Relaxed structures from a DFT study of an N vacancy near the interface of Si2N2O on Si(001)

They can include metastable forms and reference structures, such as a clean host or a free molecule. Learned potentials proposed many of the starting structures, and made any amorphous part.

A periodic cell (H8N49O25Si161, charge -1), relaxed in r2SCAN:
243
Lattice="11.5491 0 0 0 11.5491 0 -0.0578 0.2343 28.0609" pbc="T T T"
N 7.864 0.174 0.072
O 7.365 7.526 0.082
N 3.478 3.408 0.359
Si 1.596 0.107 0.588
Si 9.495 3.87 0.639
Si 6.276 11.542 0.691
Si 5.901 7.644 0.849
Si 9.359 0.144 0.92
Si 1.358 7.684 0.906
Si 5.067 3.733 0.958
Si 10.474 7.762 0.998
Si 1.99 3.952 1.115
Si 1.936 9.721 2.009
Si 5.658 1.819 2.15
Si 9.653 5.808 2.057
Si 5.893 9.648 2.094
Si 1.548 1.911 2.222
Si 9.431 2.062 2.248
Si 5.597 5.729 2.183
Si 9.747 9.697 2.152
Si 1.887 5.899 2.361
Si 3.654 1.873 3.446
Si 7.657 5.785 3.424
Si 3.878 9.692 3.404
Si 7.774 9.622 3.507
Si 0.073 9.751 3.541
Si 7.531 1.983 3.58
Si 11.458 5.754 3.608
Si 11.31 1.995 3.662
Si 3.807 5.892 3.667
Si 3.765 3.84 4.84
Si 7.626 3.919 4.888
Si 7.674 7.701 4.863
Si 3.833 7.844 4.923
Si 11.515 7.771 4.878
Si 3.78 11.566 4.867
Si 7.665 11.567 4.882
Si 11.482 0.055 4.972
Si 11.464 3.892 5.005
Si 5.691 3.91 6.224
Si 5.723 11.591 6.229
Si 1.89 3.882 6.266
Si 9.524 3.9 6.3
Si 9.587 7.745 6.265
Si 1.888 7.772 6.265
Si 5.76 7.776 6.272
Si 1.886 11.599 6.28
Si 9.551 11.577 6.304
Si 1.9 1.978 7.639
Si 5.739 1.989 7.591
Si 9.564 1.974 7.647
Si 1.903 5.815 7.605
Si 5.707 5.819 7.615
Si 9.574 5.819 7.649
Si 1.872 9.685 7.649
Si 5.738 9.704 7.639
Si 9.557 9.664 7.665
Si 3.829 2.009 8.982
Si 7.639 1.992 8.996
Si 11.51 1.988 8.987
Si -0.018 5.791 8.975
Si 3.799 5.813 9
Si 7.636 5.814 8.997
Si 3.811 9.704 9.007
Si 7.637 9.709 9.034
Si 11.506 9.68 9.014
Si -0.013 7.713 10.318
Si 3.81 7.747 10.325
Si 7.632 7.749 10.335
Si 3.826 0.116 10.359
Si 7.648 0.107 10.395
Si -0.02 3.89 10.391
Si 3.806 3.897 10.404
Si 7.653 3.891 10.397
Si 11.519 11.634 10.359
Si 9.596 7.725 11.63
Si 9.602 0.102 11.722
Si 1.904 0.159 11.72
Si 5.714 7.72 11.697
Si 1.905 7.756 11.692
Si 5.72 0.122 11.767
Si 1.885 3.896 11.809
Si 5.727 3.879 11.782
Si 9.601 3.889 11.759
Si 9.618 9.653 12.946
Si 1.902 9.74 12.957
Si 5.697 9.671 12.982
Si 5.746 5.814 13.111
Si 1.92 5.87 13.116
Si 9.569 5.858 13.057
Si 9.652 1.979 13.177
Si 1.889 1.996 13.261
Si 5.721 2.01 13.251
Si 7.666 9.548 14.212
Si 3.778 9.701 14.34
Si -0.005 9.829 14.283
Si 11.49 5.998 14.39
Si 7.734 1.941 14.532
Si 3.855 5.805 14.513
Si 7.675 5.78 14.473
Si 3.793 1.991 14.71
Si 11.516 2.045 14.692
Si 7.669 11.372 15.605
Si 3.786 7.811 15.726
Si 7.603 7.755 15.74
Si -0.02 8.005 15.675
Si 7.83 3.894 15.91
Si 0.007 4.2 15.853
Si 3.814 11.447 15.914
Si 11.447 11.5 15.947
Si 3.824 4.01 16.096
Si 9.559 8.229 16.923
Si 5.863 10.707 16.922
Si 1.863 7.881 17.088
Si 5.66 8.188 17.074
Si 5.919 3.674 17.249
Si 9.378 11.129 17.183
Si 9.747 4.432 17.331
Si 1.812 4.661 17.327
Si 1.845 11.117 17.26
O 9.298 1.012 18.025
N 1.696 6.32 18.032
N 1.922 9.46 17.986
N 9.113 9.6 18.067
N 6.125 2.201 18.287
H 10.082 3.356 18.288
O 5.337 7.273 18.438
O 1.512 3.514 18.479
Si 9.78 6.597 18.484
N 1.955 0.67 18.602
N 6.341 4.707 18.638
Si 6.189 0.504 18.766
N 8.283 7.175 19.131
Si 1.755 2.218 19.413
Si 5.525 5.989 19.439
Si 8.877 1.458 19.519
Si 6.681 3.279 19.526
Si 8.319 8.872 19.512
N 4.876 11.223 19.622
Si 3.335 0.354 19.724
Si 1.129 6.576 19.692
N 11.034 7.071 19.652
Si 1.672 9.476 19.695
N 7.534 0.478 19.924
N 3.404 2.065 19.95
O 6.826 9.396 19.933
N 8.273 3.019 19.996
N 4.127 5.145 19.995
H 7.939 6.695 19.958
O 0.091 9.677 20.024
N 2.128 7.93 20.34
O 10.153 1.158 20.469
N 2.52 10.656 20.626
Si 4.143 3.421 20.666
Si 10.86 8.431 20.732
N 1.351 5.321 20.776
O 6.283 6.492 20.848
Si 5.538 10.029 20.77
N 0.838 2.492 20.915
O 5.737 3.146 20.853
N 9.248 8.847 20.976
Si 3.011 5.478 21.239
N 4.745 8.611 21.444
Si 10.889 2.075 21.597
Si 7.537 0.355 21.659
Si 8.476 3.279 21.717
O 10.09 3.51 21.769
Si 1.353 3.902 21.779
Si 3.094 8.141 21.816
N 3.068 3.881 21.864
N 6.055 11.153 21.995
H 7.739 4.46 22.141
Si 5.926 7.476 22.127
O 0.012 8.2 22.176
Si 2.428 10.788 22.31
N 8.094 1.792 22.543
N 3.069 6.587 22.509
Si 8.72 9.316 22.55
N 8.718 11.001 22.469
O 3.635 11.722 22.742
N 7.186 8.509 22.762
O 1.089 11.409 22.914
N 2.605 9.262 23
Si 5.159 0.348 23.219
N 10.811 1.465 23.215
N 5.169 2.063 23.322
H 6.055 2.542 23.431
N 0.806 4.228 23.418
Si 9.226 0.757 23.496
N 5.383 6.435 23.482
H 6.789 8.855 23.638
Si 11.132 8.043 23.737
O 7.928 6.092 23.846
N 10.535 6.478 23.885
N 9.801 9.127 23.945
Si 0.815 1.077 23.967
N 2.212 2.106 23.993
Si 3.787 5.975 23.986
Si 3.893 2.624 24.282
N 3.486 4.323 24.404
Si 11.283 5.059 24.382
Si 6.53 6.052 24.642
Si 1.892 3.679 24.681
Si 2.187 9.315 24.656
Si 9.203 5.961 24.787
N 0.926 8.12 24.811
N 5.509 11.396 24.798
N 9.819 4.363 24.956
H 1.713 10.63 24.999
H 5.339 10.45 25.114
N 8.939 11.693 25.096
O 6.498 4.571 25.284
N 3.228 6.746 25.422
Si 9.465 10.056 25.382
O 0.409 0.743 25.503
O 6.493 7.28 25.727
O 3.444 9.273 25.75
N 0.674 5.439 25.831
N 4.24 2.16 25.924
Si 1.523 6.897 25.868
Si 5.518 1.018 26.063
N 6.945 1.976 26.162
O 8.939 6.733 26.196
O 8.247 9.289 26.185
N 1.695 3.191 26.344
Si 9.573 3.33 26.32
O 10.831 10.093 26.3
Si 8.584 1.18 26.535
Si 6.839 3.636 26.61
Si 7.772 7.801 26.595
Si 3.539 7.914 26.655
Si 11.431 11.549 26.864
Si 3.069 2.482 27.123
Si 0.725 4.295 27.217
N 8.316 4.013 27.362
N 1.976 7.607 27.386
O 5.29 11.675 27.416
N 10.107 0.768 27.532
N 10.724 3.773 27.57
O 5.74 4.209 27.61
H 10.042 8.056 27.64
O 4.703 7.99 27.735
O 2.776 1.019 27.8

A periodic cell (H8N49O25Si161, charge -1), relaxed in r2SCAN:
243
Lattice="11.5491 0 0 0 11.5491 0 -0.0578 0.2343 28.0609" pbc="T T T"
N 8.263 0.179 0.024
O 7.355 7.557 0.05
N 11.369 0.101 0.231
N 3.463 3.318 0.376
Si 9.505 3.867 0.651
Si 6.599 11.543 0.681
Si 5.903 7.667 0.843
Si 1.422 0.284 0.903
Si 5.069 3.707 0.913
Si 1.36 7.749 0.914
Si 9.738 0.099 1.031
Si 10.477 7.796 1.013
Si 2.012 3.985 1.129
Si 5.799 1.826 2.104
Si 9.68 5.82 2.057
Si 5.987 9.676 2.09
Si 1.939 9.778 2.053
Si 5.613 5.723 2.153
Si 9.557 2.071 2.267
Si 9.762 9.664 2.277
Si 1.677 2.054 2.42
Si 1.929 5.953 2.352
Si 7.677 5.784 3.414
Si 3.931 9.737 3.386
Si 3.813 1.919 3.49
Si 7.631 1.98 3.577
Si 11.498 5.77 3.608
Si 7.792 9.597 3.579
Si 0.114 9.736 3.619
Si 3.849 5.919 3.664
Si 11.376 2.045 3.762
Si 3.846 3.882 4.866
Si 7.684 3.924 4.887
Si 7.7 7.673 4.901
Si 0.005 7.76 4.923
Si 3.885 7.876 4.913
Si 3.839 11.587 4.88
Si 7.704 11.572 4.903
Si 11.521 0.067 5.014
Si 11.502 3.948 5.064
Si 5.758 3.931 6.245
Si 1.938 0.067 6.294
Si 5.766 0.054 6.253
Si 1.951 3.901 6.28
Si 9.554 3.931 6.333
Si 9.617 7.739 6.293
Si 1.944 7.778 6.275
Si 5.787 7.777 6.295
Si 9.584 11.588 6.331
Si 5.772 2.004 7.606
Si 1.953 5.827 7.622
Si 5.748 5.829 7.642
Si 1.937 1.995 7.65
Si 9.59 1.99 7.662
Si 9.597 5.833 7.69
Si 1.912 9.695 7.655
Si 5.775 9.71 7.654
Si 9.583 9.669 7.68
Si -0.009 1.999 8.992
Si 3.859 2.02 8.994
Si 7.667 2.004 9.013
Si 0.02 5.798 8.985
Si 3.836 5.814 9.02
Si 7.662 5.828 9.031
Si -0.011 9.687 9.016
Si 3.843 9.709 9.017
Si 7.666 9.716 9.052
Si 0.01 7.721 10.322
Si 3.835 7.753 10.334
Si -0.01 0.092 10.36
Si 3.847 0.123 10.364
Si 7.668 0.116 10.406
Si 0.003 3.896 10.399
Si 3.826 3.901 10.42
Si 7.672 3.898 10.417
Si 7.652 7.762 10.36
Si 9.62 7.73 11.639
Si 9.622 0.106 11.727
Si 1.92 0.164 11.72
Si 5.729 7.725 11.71
Si 1.923 7.761 11.693
Si 5.736 0.128 11.773
Si 1.901 3.898 11.817
Si 5.742 3.882 11.794
Si 9.622 3.893 11.768
Si 9.631 9.657 12.95
Si 1.909 9.744 12.954
Si 5.7 9.677 12.986
Si 5.755 5.816 13.118
Si 1.926 5.875 13.115
Si 9.582 5.862 13.063
Si 9.664 1.982 13.182
Si 1.894 1.997 13.262
Si 5.727 2.012 13.257
Si 7.67 9.542 14.204
Si 3.776 9.704 14.338
Si 0.005 9.832 14.284
Si 11.5 6.001 14.394
Si 7.739 1.941 14.531
Si 3.856 5.81 14.508
Si 7.684 5.775 14.475
Si -0.026 2.045 14.697
Si 3.793 1.991 14.709
Si 7.657 11.367 15.59
Si 3.776 7.812 15.721
Si 7.598 7.751 15.735
Si -0.016 8.007 15.676
Si 7.823 3.888 15.913
Si 0.005 4.2 15.854
Si 3.8 11.448 15.91
Si 11.442 11.499 15.949
Si 3.807 4.014 16.082
Si 9.555 8.226 16.909
Si 5.846 10.696 16.897
Si 1.86 7.883 17.095
Si 5.649 8.182 17.065
Si 5.889 3.676 17.227
Si 9.36 11.124 17.163
Si 9.742 4.423 17.33
Si 1.805 4.664 17.328
Si 1.834 11.115 17.265
O 9.265 1.018 17.984
N 1.692 6.32 18.038
N 1.919 9.461 17.995
N 9.093 9.596 18.047
N 6.068 2.199 18.262
H 10.095 3.354 18.288
O 5.307 7.272 18.43
O 1.511 3.517 18.482
Si 9.765 6.59 18.468
N 1.936 0.671 18.607
N 6.293 4.702 18.622
Si 6.143 0.5 18.729
N 8.251 7.16 19.089
Si 1.739 2.22 19.416
Si 5.489 5.984 19.429
Si 8.838 1.468 19.474
Si 6.631 3.271 19.503
Si 8.286 8.857 19.475
N 11.014 7.062 19.642
N 4.843 11.207 19.599
Si 3.31 0.35 19.73
Si 1.109 6.572 19.694
Si 1.653 9.475 19.703
N 7.49 0.485 19.87
N 8.234 3.028 19.945
H 7.901 6.681 19.914
O 6.798 9.387 19.921
N 3.379 2.059 19.969
N 4.097 5.144 20.007
O 0.067 9.675 20.007
O 10.127 1.18 20.412
N 2.097 7.927 20.352
N 2.496 10.658 20.639
Si 4.114 3.419 20.68
Si 10.838 8.426 20.714
O 5.709 3.135 20.848
N 1.325 5.322 20.786
O 6.259 6.487 20.829
Si 5.5 10.012 20.755
N 0.816 2.5 20.913
N 9.218 8.811 20.931
Si 2.984 5.478 21.253
N 4.706 8.595 21.441
Si 7.482 0.353 21.593
Si 10.853 2.086 21.554
Si 8.438 3.287 21.663
O 10.052 3.52 21.73
Si 1.325 3.906 21.789
Si 3.055 8.135 21.836
N 3.04 3.88 21.879
N 6.011 11.15 21.975
H 7.705 4.466 22.1
Si 5.889 7.455 22.115
O -0.018 8.225 22.169
Si 2.398 10.788 22.324
N 8.69 10.992 22.349
N 8.046 1.792 22.463
N 3.03 6.58 22.531
Si 8.67 9.306 22.477
N 7.146 8.496 22.73
O 3.608 11.706 22.782
O 1.049 11.402 22.916
N 2.568 9.262 23.014
Si 5.142 0.319 23.24
N 10.76 1.461 23.161
Si 9.168 0.752 23.383
N 5.148 2.034 23.372
N 0.789 4.24 23.441
H 6.025 2.53 23.465
N 5.356 6.385 23.463
H 6.783 8.816 23.629
Si 11.095 8.073 23.729
O 7.908 6.099 23.831
N 10.529 6.496 23.876
N 9.72 9.115 23.882
Si 0.748 1.074 23.956
N 2.172 2.079 24.009
Si 3.757 5.95 24.002
Si 3.866 2.565 24.34
N 3.483 4.284 24.433
Si 11.278 5.091 24.411
Si 6.506 5.972 24.612
Si 1.879 3.655 24.673
Si 2.156 9.349 24.674
Si 9.187 5.994 24.769
N 0.872 8.17 24.836
N 5.511 11.363 24.815
N 8.762 11.689 24.93
N 9.804 4.399 24.964
H 1.698 10.671 25.028
H 5.426 10.403 25.119
O 6.534 4.478 25.223
Si 9.25 10.044 25.264
N 3.188 6.746 25.427
O 0.302 0.769 25.492
O 3.434 9.276 25.738
O 6.411 7.136 25.758
N 0.617 5.494 25.881
Si 1.484 6.939 25.886
N 4.176 2.033 25.987
O 8 9.273 26.009
Si 5.539 0.97 26.097
N 6.949 1.949 26.203
O 8.919 6.793 26.163
N 1.671 3.219 26.336
Si 9.551 3.369 26.316
O 10.53 10.176 26.264
Si 8.647 1.179 26.427
Si 7.68 7.781 26.545
Si 10.807 0.24 26.643
Si 6.84 3.613 26.607
Si 3.527 7.924 26.654
Si 2.968 2.401 27.148
Si 0.713 4.311 27.226
N 8.303 4.025 27.382
N 1.965 7.649 27.393
O 5.69 4.214 27.538
O 5.511 11.625 27.47
N 10.72 3.737 27.568
O 4.689 8.018 27.74
H 10.009 8.148 27.666
O 2.428 0.982 27.791

A periodic cell (H8N49O25Si161, charge +1), relaxed in r2SCAN:
243
Lattice="11.5491 0 0 0 11.5491 0 -0.0578 0.2343 28.0609" pbc="T T T"
O 7.354 7.609 0.039
N 0.145 11.542 0.231
N 3.457 3.406 0.369
Si 9.527 3.868 0.607
Si 5.89 7.616 0.809
Si 10.048 0.169 0.919
Si 5.035 3.758 0.948
Si 1.364 7.747 0.894
Si 1.67 0.264 0.968
Si 10.483 7.802 0.975
Si 1.987 4.02 1.127
Si 5.601 11.475 1.062
Si 9.683 5.823 2.018
Si 1.971 9.733 2.104
Si 9.537 2.068 2.194
Si 5.613 5.729 2.182
Si 5.812 9.507 2.235
Si 9.742 9.713 2.152
Si 5.628 1.922 2.261
Si 1.656 2.087 2.427
Si 1.907 5.97 2.36
Si 7.69 5.779 3.396
Si 7.628 1.92 3.55
Si 7.795 9.645 3.526
Si 3.686 1.959 3.641
Si 11.472 5.774 3.6
Si 0.061 9.748 3.579
Si 3.828 9.657 3.56
Si 11.333 2.039 3.741
Si 3.821 5.92 3.676
Si 3.808 3.926 4.94
Si 7.664 3.903 4.851
Si 7.687 7.691 4.856
Si 11.514 7.769 4.901
Si 7.678 11.558 4.917
Si 11.491 0.063 4.999
Si 11.468 3.945 5.045
Si 3.841 7.807 5.021
Si 3.796 11.577 4.952
Si 1.882 0.06 6.327
Si 5.747 0.051 6.278
Si 1.892 3.905 6.307
Si 5.758 3.927 6.252
Si 9.525 3.916 6.318
Si 9.588 7.749 6.278
Si 1.873 7.763 6.31
Si 5.797 7.77 6.307
Si 9.568 11.584 6.332
Si 5.76 2.005 7.618
Si 5.755 5.822 7.65
Si 1.904 1.994 7.666
Si 9.569 1.987 7.661
Si 1.901 5.82 7.652
Si 9.563 5.83 7.669
Si 1.877 9.684 7.676
Si 5.763 9.702 7.665
Si 9.562 9.665 7.681
Si 3.84 2.018 8.994
Si 7.655 2.001 9.02
Si 11.511 1.997 9.003
Si 3.82 5.81 9.008
Si 7.655 5.823 9.042
Si 11.52 5.791 8.996
Si 3.825 9.704 9.017
Si 11.508 9.681 9.03
Si 7.654 9.714 9.059
Si -0.015 7.715 10.329
Si 3.824 7.745 10.328
Si 3.836 0.119 10.361
Si 7.659 0.113 10.41
Si 11.52 0.088 10.365
Si 3.813 3.901 10.415
Si 7.665 3.894 10.423
Si 11.524 3.892 10.407
Si 7.644 7.76 10.362
Si 9.605 7.726 11.648
Si 9.61 0.104 11.734
Si 1.909 0.161 11.714
Si 5.718 7.72 11.704
Si 1.911 7.754 11.684
Si 5.725 0.126 11.769
Si 1.887 3.898 11.809
Si 5.731 3.878 11.789
Si 9.607 3.887 11.781
Si 1.903 9.739 12.943
Si 5.693 9.672 12.976
Si 9.624 9.655 12.953
Si 5.751 5.813 13.11
Si 1.92 5.872 13.107
Si 9.574 5.859 13.067
Si 9.657 1.976 13.188
Si 1.888 1.995 13.253
Si 5.721 2.009 13.25
Si 7.662 9.535 14.197
Si 3.772 9.7 14.325
Si 0.004 9.829 14.277
Si 11.498 6.001 14.388
Si 7.731 1.935 14.528
Si 3.853 5.809 14.494
Si 7.677 5.77 14.473
Si -0.026 2.041 14.693
Si 3.789 1.991 14.696
Si 7.655 11.361 15.579
Si 7.598 7.745 15.727
Si 3.782 7.81 15.707
Si -0.007 8.006 15.67
Si 0.012 4.198 15.841
Si 7.828 3.882 15.906
Si 3.801 11.447 15.892
Si 11.448 11.494 15.942
Si 3.814 4.014 16.064
Si 9.56 8.218 16.893
Si 5.843 10.692 16.883
Si 1.874 7.885 17.085
Si 5.652 8.181 17.054
Si 9.364 11.113 17.144
Si 5.894 3.676 17.212
Si 1.847 11.111 17.25
Si 9.753 4.414 17.319
Si 1.82 4.668 17.304
O 9.267 1.012 17.959
N 1.714 6.32 18.024
N 1.943 9.462 17.989
N 9.098 9.587 18.035
N 6.071 2.2 18.251
H 10.113 3.344 18.274
O 5.317 7.279 18.427
O 1.533 3.52 18.459
Si 9.776 6.58 18.451
N 1.959 0.665 18.595
N 6.301 4.701 18.61
Si 6.146 0.499 18.708
N 8.261 7.146 19.079
Si 8.847 1.468 19.444
Si 1.77 2.221 19.379
Si 5.505 5.987 19.413
Si 6.64 3.27 19.486
Si 8.295 8.844 19.455
N 11.035 7.058 19.622
N 4.857 11.204 19.6
Si 3.325 0.352 19.72
Si 1.13 6.571 19.674
Si 1.672 9.482 19.694
N 7.495 0.489 19.849
N 8.248 3.03 19.92
H 7.925 6.669 19.911
O 6.816 9.385 19.924
N 3.404 2.061 19.951
N 4.115 5.143 19.996
O 0.084 9.683 19.989
N 2.114 7.932 20.344
O 10.142 1.187 20.383
Si 4.135 3.422 20.657
Si 10.858 8.425 20.681
Si 5.512 10.009 20.744
N 2.509 10.67 20.651
O 5.729 3.133 20.844
N 1.349 5.322 20.773
O 6.268 6.482 20.826
N 0.853 2.5 20.881
N 9.236 8.79 20.91
Si 3.007 5.476 21.24
N 4.719 8.598 21.444
Si 10.888 2.104 21.498
Si 7.486 0.355 21.562
Si 8.466 3.292 21.626
O 10.08 3.529 21.696
Si 1.357 3.902 21.758
Si 3.067 8.134 21.825
N 3.07 3.876 21.874
N 6.025 11.148 21.981
H 7.731 4.46 22.09
Si 5.902 7.455 22.101
O 0.013 8.24 22.139
Si 2.416 10.784 22.332
N 8.701 10.979 22.298
N 8.081 1.789 22.432
Si 8.682 9.292 22.439
N 3.045 6.578 22.522
N 7.161 8.493 22.72
O 3.622 11.678 22.856
N 2.581 9.253 23.015
O 1.07 11.376 22.967
N 10.807 1.471 23.107
Si 5.168 0.305 23.252
Si 9.241 0.739 23.267
H 6.025 2.56 23.346
N 5.176 2.016 23.397
N 0.811 4.221 23.417
N 5.369 6.388 23.466
H 6.78 8.855 23.595
Si 11.125 8.084 23.688
O 7.913 6.091 23.828
N 10.552 6.511 23.835
N 9.739 9.117 23.848
Si 0.756 1.079 23.955
N 2.185 2.068 24.041
Si 3.77 5.951 23.983
Si 3.882 2.576 24.326
Si 11.299 5.099 24.35
N 3.492 4.285 24.436
Si 6.517 5.989 24.614
Si 1.887 3.66 24.676
Si 9.213 6.032 24.736
Si 2.165 9.341 24.666
N 0.887 8.156 24.816
N 9.82 4.43 24.91
N 5.542 11.348 24.852
N 8.904 11.718 24.855
H 5.365 10.396 25.148
H 1.696 10.652 25.065
Si 9.319 10.049 25.227
O 6.52 4.49 25.251
N 3.199 6.739 25.415
O 0.213 0.822 25.504
O 3.444 9.277 25.739
N 0.648 5.461 25.838
O 6.448 7.168 25.752
Si 1.493 6.925 25.86
N 4.222 2.074 25.994
O 8.073 9.325 26.029
Si 5.522 0.964 26.109
Si 8.596 1.339 26.098
O 8.948 6.824 26.139
Si 9.586 3.424 26.244
O 10.665 10.099 26.163
N 6.953 1.921 26.251
N 1.698 3.195 26.352
Si 7.717 7.823 26.532
Si 6.852 3.629 26.613
Si 3.524 7.913 26.633
Si 10.993 11.604 26.714
Si 3.026 2.454 27.16
Si 0.726 4.301 27.202
N 8.337 4.021 27.326
N 9.401 0.535 27.364
N 1.964 7.635 27.377
N 10.736 3.697 27.522
O 5.457 11.63 27.528
O 5.744 4.159 27.612
H 10.042 8.128 27.62
O 4.685 8.002 27.722
O 2.691 1.002 27.885

A periodic cell (H8N49O25Si161, net moment 1 μB), relaxed in r2SCAN:
243
Lattice="11.5491 0 0 0 11.5491 0 -0.0578 0.2343 28.0609" pbc="T T T"
O 7.335 7.509 0.062
N 3.427 3.295 0.342
Si 9.473 3.882 0.722
Si 6.559 11.553 0.699
Si 1.278 0.324 0.784
Si 5.872 7.647 0.85
Si 5.022 3.703 0.917
Si 1.322 7.742 0.89
Si 9.691 0.106 0.988
Si 10.444 7.768 1.003
Si 1.993 3.991 1.116
Si 1.83 9.809 1.978
Si 5.781 1.835 2.101
Si 9.636 5.829 2.089
Si 5.951 9.67 2.07
Si 5.574 5.713 2.161
Si 9.72 9.659 2.23
Si 9.521 2.056 2.271
Si 1.893 5.96 2.34
Si 1.596 2.049 2.359
Si 3.861 9.77 3.318
Si 3.752 1.909 3.444
Si 7.632 5.79 3.423
Si 7.599 1.979 3.584
Si 11.471 5.772 3.61
Si 7.758 9.613 3.559
Si 0.06 9.743 3.594
Si 3.806 5.925 3.662
Si 11.342 2.038 3.756
Si 3.8 3.874 4.844
Si 3.799 0.04 4.855
Si 7.656 3.929 4.891
Si 7.667 7.689 4.895
Si 11.519 7.768 4.916
Si 3.841 7.904 4.88
Si 7.672 11.572 4.905
Si 11.487 0.063 5.007
Si 11.472 3.946 5.057
Si 5.726 0.055 6.24
Si 5.717 3.927 6.229
Si 1.908 0.068 6.284
Si 1.92 3.9 6.276
Si 9.528 3.934 6.333
Si 9.585 7.749 6.288
Si 1.914 7.79 6.261
Si 5.745 7.798 6.273
Si 9.555 11.591 6.33
Si 1.912 1.994 7.644
Si 5.742 2.004 7.595
Si 1.927 5.836 7.607
Si 5.717 5.839 7.613
Si 1.89 9.699 7.647
Si 5.742 9.716 7.645
Si 9.57 1.993 7.66
Si 9.577 5.842 7.681
Si 9.561 9.672 7.676
Si 3.837 2.022 8.989
Si 7.642 2.006 9.002
Si 11.521 2.002 8.992
Si 0 5.809 8.981
Si 3.814 5.823 9.008
Si 7.634 5.833 9.011
Si 3.82 9.715 9.015
Si 7.641 9.719 9.04
Si 11.52 9.691 9.013
Si 0 7.728 10.327
Si 3.821 7.758 10.333
Si 7.636 7.763 10.349
Si -0.02 0.094 10.36
Si 3.832 0.126 10.363
Si 7.652 0.117 10.397
Si -0.008 3.904 10.395
Si 3.811 3.907 10.411
Si 7.655 3.904 10.403
Si 9.605 7.734 11.634
Si 9.608 0.11 11.718
Si 1.911 0.17 11.722
Si 5.719 7.729 11.706
Si 1.916 7.765 11.7
Si 5.725 0.133 11.767
Si 1.892 3.904 11.812
Si 5.731 3.885 11.784
Si 9.607 3.897 11.754
Si 9.622 9.663 12.945
Si 5.7 9.683 12.984
Si 1.909 9.752 12.961
Si 5.75 5.818 13.112
Si 1.926 5.874 13.12
Si 9.575 5.862 13.056
Si 9.659 1.987 13.171
Si 1.894 2.004 13.263
Si 5.724 2.016 13.25
Si 7.669 9.556 14.21
Si 3.784 9.708 14.344
Si -0.002 9.837 14.282
Si 11.494 5.998 14.391
Si 7.739 1.947 14.526
Si 3.863 5.804 14.516
Si 7.679 5.779 14.472
Si 3.8 1.995 14.713
Si -0.031 2.05 14.691
Si 7.672 11.382 15.602
Si 3.788 7.812 15.721
Si 7.6 7.756 15.73
Si -0.02 8.007 15.668
Si 7.837 3.891 15.91
Si 0.01 4.196 15.853
Si 3.825 11.455 15.919
Si 11.449 11.509 15.946
Si 3.835 4.007 16.099
Si 9.555 8.232 16.907
Si 5.875 10.701 16.921
Si 1.862 7.88 17.074
Si 5.66 8.185 17.064
Si 1.848 11.117 17.246
Si 9.38 11.135 17.174
Si 5.931 3.654 17.25
Si 9.748 4.432 17.331
Si 1.818 4.659 17.313
N 1.69 6.317 18.026
N 1.925 9.461 17.982
O 9.285 1.004 18.051
N 9.11 9.606 18.062
N 6.14 2.183 18.316
H 10.066 3.37 18.314
O 5.337 7.262 18.432
O 1.525 3.52 18.484
Si 9.767 6.603 18.468
N 1.961 0.665 18.605
N 6.345 4.687 18.65
Si 6.207 0.485 18.774
N 8.281 7.186 19.141
Si 1.766 2.217 19.397
Si 5.521 5.976 19.42
Si 8.867 1.442 19.539
Si 6.671 3.269 19.547
Si 8.307 8.886 19.485
N 11.022 7.091 19.64
N 4.888 11.226 19.633
Si 3.345 0.354 19.707
Si 1.112 6.578 19.669
Si 1.687 9.474 19.683
O 6.812 9.384 19.942
N 7.543 0.454 19.979
N 3.404 2.059 19.966
N 8.261 2.998 20.035
N 4.12 5.137 19.989
H 7.933 6.704 19.964
O 0.115 9.7 20.048
N 2.12 7.92 20.329
O 10.135 1.136 20.507
N 2.564 10.642 20.619
Si 4.135 3.423 20.666
Si 10.854 8.45 20.708
N 1.333 5.327 20.768
O 6.274 6.472 20.838
Si 5.522 10.016 20.761
N 0.836 2.503 20.906
O 5.727 3.143 20.884
N 9.246 8.912 20.958
Si 2.997 5.476 21.22
N 4.725 8.598 21.443
Si 10.893 2.097 21.567
Si 7.52 0.347 21.707
Si 8.475 3.28 21.734
O 10.088 3.519 21.787
Si 1.341 3.92 21.764
Si 3.072 8.115 21.798
N 3.053 3.885 21.864
N 6.041 11.127 22.018
Si 5.896 7.453 22.099
H 7.723 4.442 22.178
O -0.021 8.173 22.163
Si 2.443 10.752 22.291
N 3.041 6.569 22.508
Si 8.682 9.278 22.526
N 8.119 1.785 22.594
N 8.649 10.98 22.628
N 7.158 8.479 22.744
O 1.085 11.405 22.826
O 3.628 11.636 22.874
N 2.554 9.223 22.973
N 10.84 1.481 23.197
Si 5.167 0.292 23.265
N 5.177 2.007 23.384
H 6.047 2.521 23.404
N 0.8 4.229 23.432
Si 9.295 0.777 23.48
N 5.352 6.402 23.452
H 6.75 8.845 23.606
Si 11.119 7.98 23.711
O 7.91 6.074 23.821
Si 0.858 1.069 23.87
N 10.511 6.42 23.875
N 9.751 9.038 23.916
N 2.223 2.086 23.962
Si 3.757 5.953 23.981
Si 3.891 2.582 24.308
N 3.499 4.284 24.422
Si 11.273 5.031 24.422
Si 1.894 3.648 24.646
Si 6.5 6.011 24.592
Si 2.166 9.282 24.625
Si 9.172 5.929 24.772
N 0.889 8.101 24.801
N 5.589 11.347 24.841
N 9.788 4.314 24.986
H 1.682 10.594 24.957
O 6.513 4.523 25.223
H 5.395 10.404 25.157
Si 9.343 9.883 25.332
N 9.243 11.729 25.275
O 0.448 0.676 25.409
N 3.187 6.719 25.422
O 6.419 7.181 25.728
O 3.44 9.25 25.697
N 0.58 5.482 25.892
Si 1.486 6.901 25.885
N 4.131 2.028 25.962
Si 5.469 0.977 26.088
N 6.867 2.01 26.124
O 8.052 9.255 26.075
O 8.901 6.737 26.163
N 1.615 3.202 26.294
O 10.676 9.969 26.281
Si 9.553 3.382 26.409
Si 10.942 11.573 26.389
Si 8.395 1.301 26.487
Si 6.794 3.689 26.607
Si 7.682 7.739 26.575
Si 3.519 7.911 26.641
Si 2.917 2.401 27.12
Si 0.698 4.309 27.229
N 8.265 4.009 27.401
N 1.955 7.643 27.374
O 5.634 4.238 27.53
O 5.484 11.676 27.473
N 10.699 3.759 27.623
O 2.342 0.972 27.711
O 4.69 8.013 27.712
H 9.937 8.082 27.667
N 8.19 0.434 27.998
N 11.121 0.451 28.022
